Relaxed surfaces of YOs2B2 (P4/nmm)

Miller indices refer to the conventional cell with roughly a = 3.9 Å, c = 8.9 Å. A slab's termination, or an adsorbate's site, needn't be the most stable one. Unless it was free, the lattice is the bulk crystal's, which may come from another functional.

A (001) slab (4 B, 4 Os and 2 Y atoms), relaxed in RPBE with the first 5 atoms held:
10
Lattice="3.8902 0 0 0 3.8902 0 0 0 23.2455" pbc="T T F"
B 0.973 0.973 6.827
Os 2.918 0.973 7.571
Os 0.973 2.918 7.571
B 2.918 2.918 8.747
Y 0.973 0.973 9.909
Os 2.918 2.918 11.135
B 2.918 0.973 12.116
B 0.973 2.918 12.116
Os 0.973 0.973 13.163
Y 2.918 2.918 14.233

A (001) slab (4 B, 4 Os and 2 Y atoms), relaxed in RPBE with the first 6 atoms held:
10
Lattice="3.8902 0 0 0 3.8902 0 0 0 23.2455" pbc="T T F"
Y 2.918 2.918 6.506
Os 0.973 0.973 7.573
B 2.918 0.973 8.618
B 0.973 2.918 8.618
Os 2.918 2.918 9.612
Y 0.973 0.973 10.836
B 2.918 2.918 12.079
Os 2.918 0.973 13.205
Os 0.973 2.918 13.205
B 0.973 0.973 13.95

A (001) slab with N added as an adsorbate (8 B, 1 N, 8 Os and 4 Y atoms), relaxed in RPBE with the first 10 atoms held:
21
Lattice="3.8902 3.8902 0 -3.8902 3.8902 0 0 0 23.2455" pbc="T T F"
B 0.973 0.973 6.827
B 0.973 4.863 6.827
Os -0.973 0.973 7.571
Os -2.918 2.918 7.571
Os 0.973 2.918 7.571
Os -0.973 4.863 7.571
B -0.973 2.918 8.747
B 2.918 2.918 8.747
Y 0.973 0.973 9.909
Y 0.973 4.863 9.909
Os -0.933 2.812 11.348
Os -1.012 6.703 11.348
B -2.918 3.383 11.983
B 0.973 3.414 12.278
B -0.953 4.779 12.259
B 2.898 4.779 12.259
Os 0.973 5.451 13.027
Os 0.973 1.42 13.095
Y -0.782 3.474 14.521
Y 2.728 3.474 14.521
N 0.973 4.935 14.928

A (001) slab with N added as an adsorbate (8 B, 1 N, 8 Os and 4 Y atoms), relaxed in RPBE with the first 10 atoms held:
21
Lattice="3.8902 3.8902 0 -3.8902 3.8902 0 0 0 23.2455" pbc="T T F"
B 0.973 0.973 6.827
B 0.973 4.863 6.827
Os -0.973 0.973 7.571
Os -2.918 2.918 7.571
Os 0.973 2.918 7.571
Os -0.973 4.863 7.571
B -0.973 2.918 8.747
B 2.918 2.918 8.747
Y 0.973 0.973 9.909
Y 0.973 4.863 9.909
Os -1.084 2.806 11.359
Os 2.937 2.937 11.52
B 0.857 3.293 12.014
B -0.597 4.747 12.014
B -0.549 0.965 12.516
B -2.925 3.341 12.516
Os 1.294 5.185 13.046
Os 1.436 1.436 13.1
Y -0.563 3.327 14.486
Y 3.201 3.201 14.619
N 1.023 4.913 14.973

A (001) slab (8 B, 8 Os and 4 Y atoms), relaxed in RPBE with the first 10 atoms held:
20
Lattice="3.8902 3.8902 0 -3.8902 3.8902 0 0 0 23.2455" pbc="T T F"
B 0.973 0.973 6.827
B 0.973 4.863 6.827
Os -0.973 0.973 7.571
Os -2.918 2.918 7.571
Os 0.973 2.918 7.571
Os -0.973 4.863 7.571
B -0.973 2.918 8.747
B 2.918 2.918 8.747
Y 0.973 0.973 9.909
Y 0.973 4.863 9.909
Os -1.129 2.762 11.352
Os 2.981 2.981 11.561
B 0.853 3.212 11.939
B -0.679 4.744 11.939
B -0.51 1.009 12.613
B -2.881 3.381 12.613
Os 1.256 5.146 13.032
Os 1.489 1.489 13.215
Y -0.677 3.213 14.338
Y 3.264 3.264 14.625
